Relaxed surfaces of Zr2TiC2 (C2/m)

Miller indices refer to the conventional cell with roughly a = 10.4 Å, b = 4.7 Å, c = 6.5 Å, beta = 112.5°. A slab's termination, or an adsorbate's site, needn't be the most stable one. Unless it was free, the lattice is the bulk crystal's, which may come from another functional.

A (010) slab (16 C, 8 Ti and 16 Zr atoms), relaxed in RPBE:
40
Lattice="6.4902 0 0 -2.4891 9.6704 0 0 0 22.0884" pbc="T T F"
C 0.112 1.644 7.469
C 3.698 4.812 7.498
C 0.303 4.858 7.498
C 3.889 8.026 7.469
Zr 4.954 0.141 7.606
Zr 1.882 3.227 7.612
Ti 5.312 3.399 7.572
Ti -1.31 6.271 7.572
Zr 2.119 6.443 7.612
Zr -0.953 9.53 7.606
C 4.811 0.059 9.848
Ti 3.209 1.465 9.795
C 1.895 3.186 9.834
C 2.106 6.484 9.834
Ti 0.792 8.206 9.795
C -0.81 9.611 9.848
Zr 0.096 1.634 9.887
Zr 3.585 4.69 9.897
Zr 0.416 4.981 9.897
Zr 3.905 8.037 9.887
Zr 4.905 0.145 12.192
Zr 1.904 3.201 12.201
C 3.679 4.776 12.24
C 0.322 4.895 12.24
Zr 2.097 6.469 12.201
Zr -0.904 9.525 12.192
C 0.106 1.649 12.254
Ti 5.282 3.37 12.294
Ti -1.281 6.3 12.294
C 3.895 8.021 12.254
Ti 3.179 1.436 14.517
Zr 0.119 1.608 14.476
Zr 3.537 4.694 14.482
Zr 0.464 4.976 14.482
Zr 3.882 8.062 14.476
Ti 0.822 8.234 14.517
C 4.793 0.023 14.591
C 1.889 3.191 14.62
C 2.113 6.48 14.62
C -0.792 9.648 14.591

A (010) slab with N added as an adsorbate (16 C, 1 N, 8 Ti and 16 Zr atoms), relaxed in RPBE with the first 20 atoms held:
41
Lattice="6.4902 0 0 -2.4891 9.6704 0 0 0 22.0884" pbc="T T F"
C 0.112 1.644 6.219
C 3.698 4.812 6.248
C 0.303 4.858 6.248
C 3.889 8.026 6.219
Ti 5.312 3.399 6.322
Ti -1.31 6.271 6.322
Zr 4.954 0.141 6.356
Zr 1.882 3.227 6.362
Zr 2.119 6.443 6.362
Zr -0.953 9.53 6.356
Ti 3.209 1.465 8.545
Ti 0.792 8.206 8.545
C 4.811 0.059 8.598
Zr 0.096 1.634 8.637
C 1.895 3.186 8.584
Zr 3.585 4.69 8.647
Zr 0.416 4.981 8.647
C 2.106 6.484 8.584
Zr 3.905 8.037 8.637
C -0.81 9.611 8.598
Zr 4.883 0.144 10.945
Zr 2.106 6.461 10.93
Zr -0.924 9.539 10.929
C 0.087 1.648 11.009
Zr 1.914 3.195 10.961
Ti 5.292 3.369 11.008
C 3.695 4.787 11.009
C 0.327 4.885 10.987
C 3.887 8.022 11.005
Ti -1.265 6.31 11.139
Zr 0.085 1.598 13.228
Zr 3.578 4.754 13.236
Zr 0.465 4.975 13.243
N -1.184 6.365 13.222
Zr 3.857 8.029 13.236
C 4.713 0.019 13.333
Ti 3.13 1.394 13.296
Ti 0.713 8.156 13.252
C -0.847 9.638 13.339
C 1.912 3.144 13.388
C 2.088 6.481 13.361

A (010) slab (16 C, 8 Ti and 16 Zr atoms), relaxed in r2SCAN:
40
Lattice="6.4455 0 0 -2.4234 9.6081 0 0 0 22.0524" pbc="T T F"
C 0.12 1.638 7.479
C 0.324 4.827 7.503
C 3.698 4.781 7.503
C 3.902 7.97 7.479
Zr 4.917 0.148 7.604
Zr 1.893 3.202 7.607
Ti 5.297 3.381 7.572
Ti -1.274 6.227 7.572
Zr 2.129 6.406 7.607
Zr -0.895 9.46 7.604
C 4.775 0.057 9.836
Ti 3.193 1.454 9.776
C 1.897 3.163 9.819
C 2.126 6.445 9.819
Ti 0.829 8.154 9.776
C -0.753 9.551 9.836
Zr 0.095 1.629 9.876
Zr 3.59 4.648 9.884
Zr 0.432 4.96 9.884
Zr 3.927 7.979 9.876
Zr 4.867 0.156 12.168
C 0.115 1.641 12.233
Zr 1.916 3.175 12.177
C 3.681 4.747 12.216
C 0.341 4.861 12.216
Zr 2.106 6.433 12.177
C 3.908 7.967 12.233
Zr -0.845 9.452 12.168
Ti 5.264 3.35 12.276
Ti -1.242 6.258 12.276
Zr 0.118 1.602 14.446
Zr 3.54 4.656 14.449
Zr 0.482 4.952 14.449
Zr 3.904 8.006 14.446
C 4.758 0.023 14.549
Ti 3.16 1.423 14.48
Ti 0.862 8.185 14.48
C -0.736 9.585 14.549
C 1.891 3.166 14.574
C 2.131 6.442 14.574

A (010) slab with H added as an adsorbate (16 C, 1 H, 8 Ti and 16 Zr atoms), relaxed in r2SCAN with the first 20 atoms held:
41
Lattice="6.4455 0 0 -2.4234 9.6081 0 0 0 22.0524" pbc="T T F"
C 0.12 1.638 6.229
C 3.902 7.97 6.229
Ti 5.297 3.381 6.322
C 0.324 4.827 6.253
C 3.698 4.781 6.253
Ti -1.274 6.227 6.322
Zr 4.917 0.148 6.354
Zr 1.893 3.202 6.357
Zr 2.129 6.406 6.357
Zr -0.895 9.46 6.354
Ti 3.193 1.454 8.526
Ti 0.829 8.154 8.526
C 4.775 0.057 8.586
Zr 0.095 1.629 8.626
C 1.897 3.163 8.569
Zr 3.59 4.648 8.634
Zr 0.432 4.96 8.634
C 2.126 6.445 8.569
Zr 3.927 7.979 8.626
C -0.753 9.551 8.586
Zr 4.868 0.153 10.916
Zr 1.915 3.179 10.922
Zr 2.104 6.434 10.92
Zr -0.841 9.457 10.915
C 0.114 1.642 10.982
Ti 5.267 3.353 11.017
C 3.676 4.742 10.957
C 0.34 4.859 10.959
Ti -1.241 6.254 11.001
C 3.91 7.965 10.981
H -1.305 6.199 13.053
Ti 3.156 1.431 13.23
Zr 0.116 1.603 13.196
Zr 3.537 4.655 13.186
Zr 0.495 4.93 13.194
Zr 3.891 8.019 13.191
Ti 0.88 8.207 13.218
C 4.763 0.038 13.308
C 1.893 3.161 13.329
C 2.126 6.449 13.335
C -0.734 9.577 13.308

A (010) slab with H added as an adsorbate (16 C, 1 H, 8 Ti and 16 Zr atoms), relaxed in r2SCAN with the first 20 atoms held:
41
Lattice="6.4455 0 0 -2.4234 9.6081 0 0 0 22.0524" pbc="T T F"
C 0.12 1.638 6.229
C 3.902 7.97 6.229
Ti 5.297 3.381 6.322
C 0.324 4.827 6.253
C 3.698 4.781 6.253
Ti -1.274 6.227 6.322
Zr 4.917 0.148 6.354
Zr 1.893 3.202 6.357
Zr 2.129 6.406 6.357
Zr -0.895 9.46 6.354
Ti 3.193 1.454 8.526
Ti 0.829 8.154 8.526
C 4.775 0.057 8.586
Zr 0.095 1.629 8.626
C 1.897 3.163 8.569
Zr 3.59 4.648 8.634
Zr 0.432 4.96 8.634
C 2.126 6.445 8.569
Zr 3.927 7.979 8.626
C -0.753 9.551 8.586
Zr 4.867 0.155 10.917
Zr 1.915 3.181 10.934
Zr 2.108 6.426 10.934
Zr -0.845 9.451 10.917
C 0.114 1.643 10.98
Ti 5.261 3.351 10.986
C 3.683 4.743 10.977
C 0.34 4.864 10.977
Ti -1.238 6.257 10.982
C 3.909 7.965 10.979
Ti 3.148 1.42 13.233
Zr 0.122 1.602 13.191
Zr 3.582 4.663 13.249
Zr 0.441 4.943 13.249
Zr 3.901 8.004 13.19
Ti 0.875 8.186 13.232
C 4.758 0.019 13.295
C 1.889 3.16 13.335
C 2.135 6.445 13.335
C -0.735 9.585 13.296
H -1.213 4.839 14.507

A (010) slab with S added as an adsorbate (16 C, 1 S, 8 Ti and 16 Zr atoms), relaxed in r2SCAN with the first 20 atoms held:
41
Lattice="6.4455 0 0 -2.4234 9.6081 0 0 0 22.0524" pbc="T T F"
C 0.12 1.638 6.229
C 3.902 7.97 6.229
Ti 5.297 3.381 6.322
C 0.324 4.827 6.253
C 3.698 4.781 6.253
Ti -1.274 6.227 6.322
Zr 4.917 0.148 6.354
Zr 1.893 3.202 6.357
Zr 2.129 6.406 6.357
Zr -0.895 9.46 6.354
Ti 3.193 1.454 8.526
Ti 0.829 8.154 8.526
C 4.775 0.057 8.586
Zr 0.095 1.629 8.626
C 1.897 3.163 8.569
Zr 3.59 4.648 8.634
Zr 0.432 4.96 8.634
C 2.126 6.445 8.569
Zr 3.927 7.979 8.626
C -0.753 9.551 8.586
Zr 4.854 0.16 10.909
Zr 1.931 3.176 10.916
Ti -1.226 6.268 10.872
Zr 2.108 6.44 10.923
Zr -0.854 9.447 10.92
C 0.104 1.639 10.981
Ti 5.271 3.362 11.009
C 3.692 4.759 10.993
C 0.344 4.858 10.972
C 3.904 7.962 10.99
Ti 3.141 1.402 13.229
Zr 0.109 1.606 13.193
Zr 3.565 4.691 13.238
Zr 0.543 4.908 13.212
Zr 3.834 8.039 13.221
C 1.664 0.003 13.263
C 4.711 0.028 13.342
C 2.125 6.454 13.257
C 1.932 3.152 13.357
Ti 0.774 8.122 13.36
S -1.092 6.368 14.412

A (010) slab with F added as an adsorbate (16 C, 1 F, 8 Ti and 16 Zr atoms), relaxed in r2SCAN with the first 20 atoms held:
41
Lattice="6.4455 0 0 -2.4234 9.6081 0 0 0 22.0524" pbc="T T F"
C 0.12 1.638 6.229
C 3.902 7.97 6.229
Ti 5.297 3.381 6.322
C 0.324 4.827 6.253
C 3.698 4.781 6.253
Ti -1.274 6.227 6.322
Zr 4.917 0.148 6.354
Zr 1.893 3.202 6.357
Zr 2.129 6.406 6.357
Zr -0.895 9.46 6.354
Ti 3.193 1.454 8.526
Ti 0.829 8.154 8.526
C 4.775 0.057 8.586
Zr 0.095 1.629 8.626
C 1.897 3.163 8.569
Zr 3.59 4.648 8.634
Zr 0.432 4.96 8.634
C 2.126 6.445 8.569
Zr 3.927 7.979 8.626
C -0.753 9.551 8.586
Zr 4.867 0.154 10.912
Zr 1.915 3.186 10.937
Zr 2.107 6.422 10.937
Zr -0.845 9.454 10.912
C 0.114 1.644 10.976
Ti 5.263 3.355 10.992
C 3.679 4.747 10.98
C 0.343 4.862 10.98
Ti -1.241 6.253 10.992
C 3.908 7.964 10.976
Ti 3.147 1.42 13.226
Zr 0.131 1.595 13.181
Zr 3.891 8.013 13.181
Ti 0.875 8.188 13.226
C 4.757 0.027 13.292
C 1.893 3.177 13.335
Zr 3.585 4.672 13.273
Zr 0.437 4.936 13.273
C 2.129 6.431 13.335
C -0.735 9.581 13.291
F 5.234 4.801 14.682

A (010) slab with F added as an adsorbate (16 C, 1 F, 8 Ti and 16 Zr atoms), relaxed in r2SCAN with the first 20 atoms held:
41
Lattice="6.4455 0 0 -2.4234 9.6081 0 0 0 22.0524" pbc="T T F"
C 0.12 1.638 6.229
C 3.902 7.97 6.229
Ti 5.297 3.381 6.322
C 0.324 4.827 6.253
C 3.698 4.781 6.253
Ti -1.274 6.227 6.322
Zr 4.917 0.148 6.354
Zr 1.893 3.202 6.357
Zr 2.129 6.406 6.357
Zr -0.895 9.46 6.354
Ti 3.193 1.454 8.526
Ti 0.829 8.154 8.526
C 4.775 0.057 8.586
Zr 0.095 1.629 8.626
C 1.897 3.163 8.569
Zr 3.59 4.648 8.634
Zr 0.432 4.96 8.634
C 2.126 6.445 8.569
Zr 3.927 7.979 8.626
C -0.753 9.551 8.586
Ti -1.239 6.266 10.829
Zr 4.884 0.148 10.919
Zr 1.907 3.187 10.921
Zr 2.097 6.44 10.921
Zr -0.83 9.445 10.925
C 0.121 1.643 10.983
Ti 5.259 3.358 11.016
C 3.674 4.752 10.977
C 0.334 4.868 10.973
C 3.919 7.957 10.984
Ti 3.17 1.448 13.219
Zr 0.132 1.595 13.199
Zr 3.526 4.688 13.211
Zr 0.455 4.971 13.211
Zr 3.918 7.982 13.205
Ti 0.906 8.23 13.235
C 4.8 0.035 13.316
C 1.89 3.197 13.342
C 2.104 6.452 13.308
C -0.712 9.585 13.312
F -1.32 5.985 14.199
